Relaxed structures from a DFT study of interstitial H in amorphous In-Ga oxide (In:Ga = 2:1)

They can include metastable forms and reference structures, such as a clean host or a free molecule. Learned potentials proposed many of the starting structures, and made any amorphous part.

A periodic cell (Ga24HIn48O108, charge -1), relaxed in r2SCAN:
181
Lattice="13.2072 0 0 0 13.2072 0 0 0 13.2072" pbc="T T T"
O 4.288 12.036 0.011
O 12.916 0.828 0.117
Ga 12.534 7.626 0.086
O 10.95 8.548 0.053
Ga 1.53 0.36 0.281
O 4.779 7.672 0.27
O 12.778 3.832 0.45
In 5.428 5.664 0.38
O 0.656 8.951 0.357
O 9.783 11.481 0.401
In 1.585 5.107 0.539
O 3.776 4.23 0.658
Ga 11.145 4.706 0.822
O 6.448 9.919 0.953
H 9.642 4.392 1.093
In 11.273 12.892 1.057
O 10.007 1.326 1.152
In 7.849 11.459 1.166
O 11.951 6.337 1.406
Ga 3.529 11.253 1.42
In 7.192 2.793 1.46
O 1.779 12.012 1.476
O 2.248 6.873 1.551
O 5.333 1.767 1.738
O 6.774 4.796 1.685
In 0.157 10.544 1.652
O 8.745 7.427 1.764
O 1.794 1.398 1.946
O 3.484 9.469 1.85
In 13.149 2.655 2.312
In 3.427 2.909 2.259
In 5.486 8.806 2.304
O 1.5 4.091 2.394
O 11.952 11.632 2.589
O 7.264 12.808 2.682
O 11.391 3.788 2.817
Ga 9.324 8.81 2.848
O 8.819 10.505 2.845
O 12.013 1.085 3.015
In 7.763 6.082 3.047
O 5.743 6.927 3.042
O 3.996 12.148 3.046
Ga 11.551 6.652 3.121
Ga 2.368 0.062 3.182
In 10.103 1.987 3.186
O 8.179 2.759 3.246
In 2.377 8.226 3.246
O 0.656 9.312 3.22
O 11.075 8.432 3.298
In 5.603 0.555 3.476
O 3.561 1.382 3.905
O 3.714 4.135 3.979
O 6.141 9.858 4.029
O 10.076 5.894 4.114
In 1.506 5.141 4.219
O 12.833 6.174 4.336
In 8.216 11.864 4.315
O 8.421 8.028 4.397
In 12.096 12.728 4.416
O 1.117 12.769 4.422
O 9.791 0.055 4.485
In 4.857 5.835 4.569
O 2.9 6.708 4.589
In 12.491 9.211 4.724
O 3.282 9.538 4.72
O 0.182 3.396 4.77
In 11.463 4.331 4.931
O 7.025 5.238 4.883
O 5.986 2.07 4.995
In 4.697 11.093 4.955
O 6.366 12.621 5.241
O 9.991 2.848 5.335
In 7.818 3.184 5.293
Ga 9.808 7.241 5.387
Ga 7.084 9.024 5.388
O 11.623 10.923 5.388
In 4.019 2.759 5.575
O 0.819 8.342 5.938
O 8.307 10.375 5.956
O 11.213 8.152 6.111
In 1.853 0.126 6.245
O 3.785 12.633 6.161
O 12.071 0.506 6.325
O 6.28 7.608 6.275
Ga 2.458 9.09 6.261
Ga 6.216 0.829 6.55
In 9.975 0.829 6.46
O 2.209 2.17 6.494
Ga 0.802 3.316 6.496
O 4.469 4.845 6.456
O 1.341 5.118 6.463
Ga 7.223 5.973 6.739
O 8.958 6.567 6.849
O 5.509 10.305 6.836
O 7.966 1.492 6.86
O 11.689 5.253 6.925
In 12.93 6.958 7.019
In 10.492 10.39 7.017
O 7.503 4.089 7.223
O 2.131 10.614 7.256
O 4.963 2.081 7.406
In 2.908 6.038 7.411
O 3.528 8.056 7.471
O 9.471 12.165 7.675
In 7.436 11.312 7.777
O 12.886 2.938 7.873
In 4.075 11.531 7.939
O 12.374 10.197 8.139
O 6.009 12.85 8.061
O 1.012 13.002 8.096
In 5.556 8.48 8.247
In 5.416 4.135 8.266
Ga 0.667 11.201 8.332
In 12.469 0.965 8.393
O 10.346 1.595 8.452
Ga 11.837 4.304 8.527
O 6.414 6.108 8.456
O 10.025 9.035 8.545
In 9.919 6.828 8.625
O 1.329 7.102 8.568
In 8.512 2.788 8.665
O 7.305 9.455 8.692
O 11.918 7.244 8.953
O 3.77 5.261 9.102
O 10.096 4.562 9.178
In 5.033 1.144 9.372
In 2.462 8.786 9.382
O 4.192 9.962 9.353
O 6.418 2.796 9.527
Ga 11.728 9.168 9.576
O 3.449 12.744 9.588
O 1.427 10.51 9.828
O 11.963 12.668 9.765
In 9.842 13.1 9.841
O 12.787 4.747 10.044
O 8.259 11.743 10.085
O 3.563 2.436 10.221
In 8.707 9.524 10.199
O 8.859 7.226 10.342
In 0.351 6.659 10.416
O 5.412 7.63 10.388
O 0.174 1.637 10.516
O 8.522 1.595 10.489
In 7.037 6.188 10.496
In 2.183 0.916 10.587
Ga 4.037 6.341 10.563
O 8.048 4.383 10.848
O 10.662 10.202 10.776
O 12.956 8.658 10.917
O 2.577 7.367 11.037
O 5.561 13.192 11.005
Ga 9.891 4.551 11.1
In 4.101 11.281 11.15
Ga 7.165 2.738 11.312
O 6.044 10.52 11.325
Ga 7.015 12.105 11.372
Ga 12.532 0.148 11.486
In 13.073 3.395 11.623
O 4.834 5.072 11.601
O 10.844 3.113 11.746
O 1.145 12.594 11.733
O 10.656 0.292 11.844
In 0.729 10.397 11.771
Ga 3.754 3.386 11.922
O 1.916 3.986 11.978
O 8.419 9.231 12.246
O 2.776 10.02 12.185
O 5.551 2.624 12.289
O 10.5 5.776 12.322
In 6.297 8.761 12.373
Ga 9.776 1.773 12.546
O 0.36 6.354 12.475
O 2.963 1.27 12.639
O 7.129 6.711 12.563
Ga 10.684 10.273 12.606
In 9.186 7.337 12.84
O 8.155 2.593 12.903
In 5.176 0.685 13.028
O 12.359 11.18 12.958
O 7.194 12.895 13.007
In 2.73 8.204 13.192

A periodic cell (Ga24HIn48O108, charge -1), relaxed in HSE06:
181
Lattice="13.2072 0 0 0 13.2072 0 0 0 13.2072" pbc="T T T"
O 10.95 8.534 0.043
O 4.306 12.023 0.03
O 12.899 0.805 0.145
Ga 12.544 7.629 0.076
Ga 1.507 0.34 0.3
O 4.788 7.681 0.252
O 12.794 3.832 0.435
In 5.43 5.679 0.365
O 0.66 8.949 0.358
O 9.779 11.465 0.405
In 1.599 5.113 0.542
O 3.799 4.226 0.672
Ga 11.162 4.724 0.743
O 6.512 9.867 0.979
H 9.695 4.31 1.075
In 11.267 12.863 1.054
O 10.035 1.31 1.193
In 7.85 11.455 1.179
In 7.182 2.815 1.448
O 11.942 6.337 1.387
Ga 3.517 11.261 1.431
O 2.256 6.889 1.506
O 1.767 11.998 1.481
O 5.344 1.765 1.733
O 6.786 4.819 1.66
In 0.151 10.531 1.656
O 8.748 7.421 1.778
O 3.502 9.473 1.853
O 1.788 1.395 1.958
In 13.138 2.658 2.305
In 3.42 2.9 2.251
In 5.486 8.817 2.32
O 1.497 4.09 2.39
O 11.971 11.647 2.588
O 7.233 12.773 2.693
O 11.405 3.782 2.841
Ga 9.327 8.807 2.862
O 8.814 10.499 2.861
In 7.737 6.101 3.047
O 12.023 1.105 3.063
Ga 11.54 6.626 3.105
O 5.732 6.94 3.057
O 3.976 12.148 3.058
Ga 2.362 0.069 3.196
In 10.116 2.002 3.2
O 8.178 2.749 3.224
In 2.37 8.23 3.219
O 0.647 9.302 3.221
O 11.073 8.409 3.3
In 5.594 0.553 3.471
O 3.568 1.381 3.901
O 3.719 4.111 3.969
O 10.079 5.883 4.114
O 6.117 9.84 4.055
In 1.483 5.136 4.218
O 12.83 6.164 4.31
In 8.202 11.87 4.316
O 8.433 8.028 4.411
In 12.091 12.722 4.419
O 1.115 12.788 4.439
O 9.773 0.048 4.487
In 4.831 5.806 4.537
O 2.889 6.69 4.516
In 12.486 9.184 4.727
O 3.272 9.527 4.718
O 0.189 3.419 4.804
In 11.466 4.323 4.932
O 7.01 5.254 4.874
O 5.98 2.07 4.986
In 4.682 11.085 4.972
O 6.333 12.625 5.234
O 9.976 2.852 5.321
In 7.81 3.181 5.261
Ga 9.822 7.223 5.385
Ga 7.104 9.029 5.392
O 11.629 10.902 5.384
In 4.021 2.76 5.566
O 0.817 8.331 5.944
O 8.284 10.404 5.953
O 11.232 8.118 6.105
In 1.859 0.157 6.243
O 3.751 12.602 6.18
O 12.029 0.488 6.32
O 6.341 7.645 6.344
Ga 2.464 9.063 6.258
In 9.952 0.828 6.445
O 4.465 4.854 6.44
Ga 6.202 0.83 6.542
O 2.212 2.187 6.483
Ga 0.811 3.341 6.523
O 1.367 5.133 6.471
Ga 7.237 5.971 6.739
O 7.952 1.481 6.833
O 8.984 6.535 6.846
O 11.731 5.232 6.926
O 5.481 10.327 6.858
In 12.937 6.953 7.025
In 10.506 10.438 7.031
O 7.515 4.069 7.18
O 2.152 10.552 7.299
O 4.953 2.08 7.399
In 2.918 6.032 7.436
O 3.54 8.037 7.468
O 9.45 12.174 7.672
In 7.43 11.336 7.771
O 12.901 2.925 7.895
In 4.064 11.537 7.96
O 6 12.86 8.059
O 0.981 12.981 8.054
In 5.421 4.131 8.241
In 5.559 8.528 8.248
O 12.364 10.23 8.153
Ga 0.687 11.184 8.321
In 12.446 0.953 8.359
O 10.329 1.613 8.417
Ga 11.842 4.297 8.535
O 6.442 6.038 8.456
O 10.03 9.054 8.522
In 8.484 2.772 8.613
In 9.931 6.846 8.611
O 1.335 7.112 8.575
O 7.293 9.513 8.717
O 11.92 7.26 8.941
O 3.78 5.243 9.102
O 10.108 4.577 9.184
In 5.031 1.15 9.381
In 2.464 8.798 9.369
O 4.184 9.969 9.369
O 6.397 2.81 9.517
Ga 11.732 9.174 9.571
O 3.44 12.743 9.611
O 1.403 10.493 9.834
O 11.917 12.741 9.775
In 9.816 13.161 9.861
O 12.807 4.763 10.037
O 8.279 11.763 10.117
In 8.724 9.54 10.183
O 3.564 2.414 10.253
O 8.859 7.241 10.301
O 5.431 7.615 10.335
O 8.497 1.623 10.414
In 0.352 6.678 10.411
In 7.06 6.2 10.474
Ga 4.053 6.348 10.542
In 2.19 0.909 10.638
O 0.2 1.658 10.553
O 10.668 10.187 10.777
O 8.037 4.395 10.878
O 12.95 8.656 10.92
O 2.603 7.385 11.022
O 5.562 13.185 11.003
Ga 9.878 4.547 11.087
In 4.102 11.276 11.168
Ga 7.176 2.737 11.298
O 6.032 10.512 11.353
Ga 7.009 12.092 11.38
Ga 12.519 0.194 11.488
In 13.111 3.428 11.61
O 4.82 5.088 11.612
O 1.101 12.593 11.734
O 10.853 3.143 11.774
In 0.716 10.401 11.774
O 10.644 0.335 11.864
Ga 3.781 3.411 11.917
O 1.942 3.99 12.001
O 8.433 9.219 12.218
O 2.759 10.039 12.193
O 5.56 2.612 12.279
O 10.468 5.781 12.314
In 6.323 8.764 12.387
O 0.356 6.346 12.461
O 7.133 6.726 12.539
Ga 9.826 1.814 12.624
Ga 10.678 10.257 12.605
O 2.95 1.219 12.666
O 8.152 2.539 12.901
In 9.181 7.344 12.852
In 5.178 0.677 13.025
O 12.351 11.147 12.978
O 7.169 12.863 13.02
In 2.745 8.217 13.169

A periodic cell (Ga24HIn48O108, charge -1), relaxed in r2SCAN:
181
Lattice="13.2072 0 0 0 13.2072 0 0 0 13.2072" pbc="T T T"
In 2.748 8.207 0.006
O 4.255 11.901 0.043
O 12.888 0.877 0.18
O 4.775 7.664 0.169
Ga 1.474 0.272 0.29
O 12.812 3.849 0.342
O 9.668 11.363 0.327
O 0.657 8.939 0.434
In 1.606 5.069 0.49
In 5.338 5.673 0.5
O 3.67 4.146 0.592
Ga 11.278 4.779 0.882
In 11.154 12.791 0.869
O 6.439 9.874 1.006
O 9.934 1.24 1.081
In 7.768 11.462 1.208
In 7.012 2.478 1.362
O 11.962 6.445 1.353
O 2.314 6.799 1.491
Ga 3.474 11.157 1.474
O 1.737 11.949 1.462
O 8.92 7.944 1.616
O 5.126 1.57 1.715
O 6.298 4.367 1.722
In 0.052 10.529 1.715
O 1.761 1.319 1.93
O 3.47 9.37 1.872
In 13.075 2.53 2.036
H 8.679 7.121 2.101
In 3.358 2.845 2.228
O 1.413 3.996 2.333
In 5.484 8.705 2.348
O 11.13 3.822 2.477
O 11.94 11.838 2.53
O 7.211 12.911 2.675
O 5.691 6.73 2.78
In 7.826 5.284 2.863
Ga 9.582 9.066 2.947
O 8.897 10.698 2.879
In 9.955 1.938 3.088
Ga 11.963 6.956 3.073
O 11.391 8.728 3.136
O 3.926 12.069 3.09
O 11.95 1.353 3.245
O 8.072 2.845 3.161
Ga 2.297 13.202 3.183
In 2.227 8.117 3.279
O 0.88 9.69 3.376
In 5.455 0.472 3.504
O 0.399 6.821 3.802
O 3.461 1.329 3.949
O 3.64 4.093 3.934
O 6.226 9.8 4.024
In 1.611 5.13 4.133
O 10.747 6.1 4.194
In 8.168 11.948 4.334
O 8.765 8.203 4.428
O 1.049 12.784 4.45
In 12.047 12.824 4.404
O 9.719 0.134 4.473
In 4.905 5.764 4.456
O 3.032 6.682 4.638
O 0.071 3.642 4.731
O 3.384 9.429 4.72
In 12.676 9.37 4.824
In 11.323 4.244 4.885
O 6.942 5.135 4.936
O 5.9 2.006 4.986
In 4.727 10.996 4.983
O 6.317 12.569 5.243
O 9.863 2.865 5.277
In 7.707 3.104 5.327
Ga 7.28 8.993 5.315
Ga 9.989 7.249 5.416
O 11.589 11.004 5.37
In 3.965 2.766 5.576
O 0.899 8.399 6.041
O 8.325 10.442 5.973
O 11.358 8.235 6.117
In 1.905 0.173 6.211
O 6.451 7.636 6.24
O 3.817 12.64 6.169
O 11.964 0.579 6.316
Ga 2.58 9.058 6.279
O 2.102 2.244 6.419
O 4.477 4.777 6.429
O 1.33 5.201 6.441
In 9.891 0.824 6.477
Ga 0.723 3.43 6.451
Ga 6.116 0.778 6.553
Ga 7.283 5.955 6.7
O 7.882 1.444 6.841
O 9.067 6.467 6.782
O 11.723 5.296 6.887
O 5.489 10.308 6.89
In 10.483 10.39 6.998
In 12.997 6.999 7.077
O 7.523 4.053 7.27
O 2.189 10.592 7.254
O 4.907 2.058 7.42
In 2.972 6.025 7.358
O 3.61 8.026 7.508
O 9.458 12.158 7.707
O 12.83 2.959 7.823
In 7.4 11.301 7.768
In 4.061 11.523 7.96
O 0.976 12.988 8.01
O 12.37 10.207 8.115
O 5.985 12.836 8.087
In 5.458 4.114 8.243
In 5.613 8.432 8.215
In 12.452 0.98 8.329
Ga 0.695 11.181 8.279
O 6.489 6.126 8.43
O 10.255 1.606 8.47
Ga 11.832 4.35 8.494
O 10.024 8.984 8.515
In 9.931 6.795 8.623
O 1.395 7.113 8.569
In 8.492 2.789 8.729
O 7.328 9.438 8.677
O 11.939 7.248 8.97
O 3.834 5.259 9.08
O 10.123 4.585 9.213
In 5.012 1.114 9.389
In 2.497 8.796 9.426
O 4.218 9.956 9.383
O 6.432 2.719 9.545
Ga 11.755 9.155 9.552
O 3.404 12.734 9.595
O 11.935 12.725 9.713
O 1.396 10.508 9.809
In 9.834 13.041 9.811
O 12.809 4.777 9.987
O 8.231 11.74 10.1
In 8.721 9.537 10.153
O 3.58 2.41 10.263
In 0.439 6.652 10.391
O 8.954 7.104 10.421
O 5.46 7.602 10.382
O 0.186 1.64 10.468
In 7.045 6.158 10.53
In 2.171 0.897 10.596
Ga 4.075 6.322 10.567
O 8.546 1.533 10.664
O 8.04 4.311 10.749
O 10.681 10.256 10.687
O 12.984 8.647 10.919
O 2.601 7.326 11.037
O 5.512 13.112 11.007
Ga 9.86 4.447 11.136
In 4.114 11.221 11.159
Ga 12.509 0.203 11.423
Ga 7.143 2.716 11.366
O 6.068 10.5 11.37
Ga 7.013 12.096 11.413
In 13.098 3.419 11.525
O 10.874 3.008 11.643
O 4.875 5.055 11.625
O 1.018 12.579 11.733
In 0.692 10.401 11.771
O 10.675 0.207 11.87
Ga 3.77 3.424 11.905
O 1.917 4.001 11.87
O 2.723 9.963 12.108
O 8.432 9.214 12.163
O 5.553 2.534 12.331
Ga 9.696 1.725 12.438
O 0.321 6.296 12.421
In 6.327 8.74 12.403
Ga 10.612 10.201 12.521
O 2.892 1.15 12.623
O 7.158 6.658 12.625
O 10.209 5.44 12.68
In 9.192 7.317 12.75
O 8.209 2.757 12.948
In 5.019 0.588 12.994
O 10.973 8.44 12.962
O 12.284 11.082 12.997
O 7.149 12.931 13.039
Ga 12.593 7.656 13.188

A periodic cell (Ga24HIn48O108, charge -1), relaxed in HSE06:
181
Lattice="13.2072 0 0 0 13.2072 0 0 0 13.2072" pbc="T T T"
O 4.756 7.691 0.076
O 4.296 11.889 0.067
O 12.886 0.883 0.227
Ga 1.456 0.255 0.31
O 12.811 3.855 0.329
O 9.672 11.353 0.343
O 0.649 8.935 0.434
In 1.609 5.066 0.502
In 5.295 5.736 0.542
O 3.682 4.134 0.624
Ga 11.28 4.785 0.872
In 11.162 12.765 0.859
O 6.488 9.834 1.037
O 9.976 1.226 1.089
In 7.774 11.453 1.215
In 6.954 2.552 1.311
O 11.959 6.447 1.349
O 2.328 6.807 1.44
Ga 3.466 11.157 1.472
O 1.732 11.937 1.466
O 8.947 7.933 1.615
O 5.127 1.579 1.72
O 6.341 4.444 1.69
In 0.058 10.522 1.717
O 1.761 1.305 1.949
O 3.478 9.372 1.871
In 13.053 2.503 1.998
H 8.71 7.114 2.093
In 3.328 2.824 2.232
O 1.394 3.978 2.331
In 5.473 8.739 2.383
O 11.12 3.814 2.451
O 11.962 11.848 2.526
O 5.544 6.754 2.717
O 7.165 12.842 2.691
In 7.929 5.226 2.853
O 8.887 10.681 2.896
Ga 9.576 9.054 2.958
In 9.943 1.935 3.075
O 8.042 2.815 3.125
Ga 11.974 6.95 3.07
O 3.913 12.066 3.094
In 2.228 8.097 3.248
O 11.381 8.711 3.161
Ga 2.3 13.193 3.194
O 11.942 1.383 3.276
O 0.862 9.649 3.362
In 5.449 0.471 3.5
O 0.425 6.798 3.75
O 3.629 4.069 3.929
O 3.465 1.315 3.965
In 1.608 5.117 4.131
O 6.208 9.779 4.066
O 10.791 6.091 4.216
In 8.144 11.941 4.333
In 4.895 5.731 4.407
In 12.042 12.83 4.393
O 9.689 0.128 4.461
O 8.778 8.204 4.452
O 1.043 12.792 4.454
O 3.037 6.665 4.587
O 3.371 9.435 4.717
O 0.071 3.665 4.761
In 12.672 9.368 4.825
In 11.325 4.223 4.874
O 6.915 5.151 4.933
O 5.891 2.007 4.985
In 4.713 10.991 5.008
O 9.84 2.875 5.23
O 6.282 12.573 5.246
In 7.69 3.104 5.298
Ga 7.299 8.996 5.338
Ga 10.007 7.238 5.421
O 11.607 11.006 5.382
In 3.966 2.769 5.58
O 0.893 8.379 6.02
O 8.311 10.466 5.976
O 11.371 8.227 6.117
In 1.9 0.204 6.193
O 3.758 12.581 6.194
O 11.924 0.587 6.291
O 6.506 7.663 6.312
Ga 2.584 9.011 6.265
O 2.1 2.256 6.411
O 4.471 4.765 6.426
O 1.364 5.202 6.446
In 9.865 0.818 6.452
Ga 0.727 3.452 6.472
Ga 6.112 0.782 6.554
Ga 7.297 5.947 6.7
O 7.873 1.436 6.814
O 9.09 6.447 6.786
O 11.764 5.279 6.894
O 5.47 10.321 6.915
In 10.492 10.419 7.008
In 12.996 7.001 7.078
O 7.543 4.025 7.236
O 2.205 10.478 7.343
O 4.9 2.05 7.423
In 2.986 6.002 7.39
O 3.629 7.994 7.494
O 9.443 12.164 7.707
O 12.843 2.952 7.843
In 7.39 11.317 7.765
O 0.94 12.957 7.947
In 4.045 11.52 7.987
O 12.36 10.222 8.126
O 5.976 12.841 8.087
In 5.472 4.112 8.23
In 5.614 8.464 8.222
In 12.436 0.974 8.28
Ga 0.7 11.165 8.279
O 10.234 1.619 8.424
O 6.519 6.049 8.433
Ga 11.848 4.357 8.508
O 10.02 8.999 8.5
In 9.935 6.806 8.623
O 1.391 7.126 8.557
In 8.479 2.778 8.697
O 7.312 9.487 8.705
O 11.934 7.259 8.962
O 3.848 5.242 9.095
O 10.146 4.603 9.231
In 5.008 1.115 9.398
In 2.48 8.826 9.366
O 4.205 9.965 9.41
O 6.431 2.72 9.535
Ga 11.753 9.157 9.55
O 3.392 12.745 9.614
O 11.903 12.793 9.698
O 1.372 10.513 9.829
In 9.815 13.086 9.803
O 12.854 4.795 9.978
In 8.735 9.56 10.141
O 8.246 11.763 10.123
O 3.602 2.395 10.321
O 5.475 7.587 10.312
In 0.451 6.681 10.387
O 8.949 7.125 10.398
O 0.218 1.66 10.502
In 7.059 6.174 10.52
O 8.567 1.565 10.62
Ga 4.083 6.344 10.56
In 2.185 0.902 10.653
O 10.688 10.25 10.688
O 8.035 4.326 10.766
O 12.981 8.65 10.912
O 2.61 7.373 10.992
O 5.511 13.11 11.011
Ga 9.854 4.438 11.136
In 4.112 11.211 11.185
Ga 12.503 0.239 11.405
Ga 7.164 2.715 11.352
O 6.061 10.493 11.393
Ga 7.006 12.085 11.418
In 13.124 3.451 11.519
O 10.887 3.019 11.652
O 4.845 5.093 11.664
O 0.973 12.589 11.746
In 0.671 10.403 11.778
O 10.685 0.218 11.875
Ga 3.797 3.46 11.926
O 1.934 3.991 11.908
O 8.464 9.229 12.148
O 2.695 10.023 12.164
O 5.587 2.531 12.351
O 0.336 6.3 12.409
In 6.36 8.753 12.427
Ga 9.736 1.736 12.466
Ga 10.593 10.183 12.521
O 7.165 6.704 12.599
O 2.896 1.091 12.659
O 10.198 5.439 12.676
In 9.196 7.322 12.737
O 8.22 2.716 12.941
O 10.977 8.422 12.939
In 5.03 0.579 13.001
O 12.274 11.056 13.014
O 7.142 12.903 13.045
Ga 12.598 7.648 13.185
In 2.744 8.228 13.183

A periodic cell (Ga24HIn48O108, charge -1), relaxed in r2SCAN:
181
Lattice="13.2072 0 0 0 13.2072 0 0 0 13.2072" pbc="T T T"
In 2.748 8.158 0.023
O 12.911 0.822 0.101
Ga 1.543 0.363 0.249
Ga 12.565 7.604 0.163
O 4.773 7.539 0.285
In 5.47 5.485 0.423
O 0.678 8.943 0.375
O 12.604 3.871 0.488
In 1.564 5.079 0.529
O 9.873 11.359 0.461
O 3.654 4.184 0.608
O 6.274 9.925 0.92
In 7.895 11.196 0.998
O 9.902 1.23 1.136
Ga 10.936 4.786 1.06
In 11.279 12.89 1.053
In 7.316 3.532 1.408
Ga 3.623 11.215 1.4
O 11.893 6.399 1.499
O 1.845 11.994 1.461
O 9.044 4.905 1.637
O 2.199 6.851 1.596
O 5.233 1.768 1.689
In 0.214 10.564 1.665
O 8.645 7.749 1.801
O 3.539 9.424 1.85
O 1.755 1.372 1.926
H 7.851 0.374 2.1
In 13.089 2.672 2.246
In 3.395 2.86 2.216
In 5.554 8.613 2.259
O 1.453 4.069 2.388
O 7.327 12.874 2.515
O 12.024 11.684 2.6
O 11.272 3.813 2.76
O 5.936 6.673 2.863
O 8.757 10.608 2.865
O 11.943 1.145 2.996
Ga 9.367 8.947 2.973
O 4.06 12.159 3.006
Ga 2.375 0.038 3.148
In 10.001 2.024 3.13
In 8.118 6.138 3.087
O 7.968 2.559 3.178
Ga 11.671 6.836 3.218
O 0.677 9.309 3.23
In 2.408 8.233 3.268
O 11.14 8.598 3.328
In 5.6 0.702 3.42
O 3.517 1.37 3.918
O 3.717 4.12 3.935
O 6.122 9.74 3.979
In 1.568 5.144 4.189
O 10.196 6.048 4.2
O 12.926 6.229 4.377
In 8.255 11.914 4.354
O 1.14 12.757 4.426
In 12.127 12.814 4.412
O 9.769 0.115 4.466
In 4.963 5.773 4.498
O 8.488 8.11 4.49
O 3.016 6.703 4.569
O 0.111 3.424 4.746
O 3.277 9.582 4.718
O 7.154 5.242 4.848
In 12.573 9.344 4.788
In 11.439 4.377 4.916
In 4.734 11.097 4.858
O 5.928 2.091 5.023
O 6.38 12.66 5.067
O 9.945 2.899 5.258
In 7.782 3.168 5.253
O 11.628 11.021 5.414
Ga 9.85 7.345 5.509
Ga 7.032 9.079 5.457
In 3.968 2.767 5.578
O 0.866 8.382 5.966
O 8.319 10.423 5.966
O 3.888 12.642 6.138
In 1.932 0.08 6.246
O 11.288 8.244 6.15
O 12.044 0.591 6.314
O 6.302 7.564 6.266
Ga 2.498 9.143 6.281
O 4.529 4.831 6.411
O 1.403 5.086 6.408
Ga 6.178 0.81 6.521
In 9.96 0.878 6.452
O 2.161 2.151 6.458
Ga 0.763 3.311 6.46
Ga 7.271 5.959 6.746
O 5.607 10.262 6.738
O 7.939 1.479 6.816
O 11.711 5.276 6.937
O 9 6.574 6.91
In 12.968 6.971 7.019
In 10.546 10.43 7.063
O 7.5 4.079 7.214
O 2.155 10.722 7.188
In 2.954 6.047 7.344
O 4.935 2.055 7.412
O 3.544 8.074 7.468
O 9.505 12.195 7.685
In 7.493 11.29 7.826
O 12.884 2.972 7.881
In 4.153 11.506 7.901
O 6.036 12.814 8.017
O 1.016 13.04 8.094
In 5.434 4.118 8.25
O 12.429 10.216 8.153
In 5.59 8.419 8.261
Ga 0.723 11.229 8.348
In 12.464 0.997 8.39
O 10.309 1.629 8.454
O 6.463 6.115 8.476
Ga 11.834 4.33 8.553
O 1.359 7.061 8.557
O 10.048 9.039 8.561
In 8.498 2.79 8.694
In 9.94 6.817 8.702
O 7.332 9.409 8.703
O 3.81 5.28 9.047
O 11.945 7.246 8.967
O 10.089 4.579 9.225
O 4.231 9.936 9.298
In 5.011 1.141 9.383
In 2.496 8.745 9.418
O 6.444 2.755 9.499
Ga 11.772 9.16 9.572
O 3.467 12.726 9.551
O 11.947 12.677 9.736
O 1.528 10.525 9.813
In 9.842 13.085 9.831
O 8.269 11.695 10.048
O 3.492 2.433 10.137
O 12.719 4.756 10.11
In 8.724 9.482 10.244
In 0.387 6.631 10.431
O 8.891 7.212 10.426
O 5.409 7.597 10.416
In 2.137 0.903 10.519
O 0.121 1.636 10.51
In 7.048 6.16 10.53
O 8.514 1.536 10.569
Ga 4.04 6.277 10.577
O 8.029 4.334 10.837
O 10.689 10.174 10.779
O 13.06 8.676 10.856
O 2.58 7.311 11.043
O 5.588 13.166 10.988
In 4.099 11.29 11.124
Ga 9.863 4.484 11.165
Ga 7.113 2.713 11.333
O 6.022 10.478 11.295
Ga 7.009 12.05 11.325
Ga 12.513 0.139 11.473
O 4.818 5.004 11.596
O 10.771 2.994 11.714
In 12.963 3.365 11.685
O 1.133 12.581 11.701
In 0.794 10.383 11.764
O 10.636 0.199 11.867
Ga 3.65 3.291 11.91
O 1.81 3.954 11.953
O 5.451 2.54 12.156
O 2.833 9.954 12.161
In 6.222 8.698 12.34
O 8.348 9.251 12.301
Ga 9.641 1.67 12.495
O 10.344 5.607 12.546
O 0.345 6.351 12.5
O 2.913 1.301 12.563
O 7.135 6.681 12.592
Ga 10.796 10.237 12.597
O 8.058 2.548 12.949
In 9.147 7.331 12.954
O 12.425 11.156 12.965
O 7.263 12.765 12.982
In 5.279 0.676 13.06
O 10.976 8.476 13.155
O 4.263 12.074 13.174
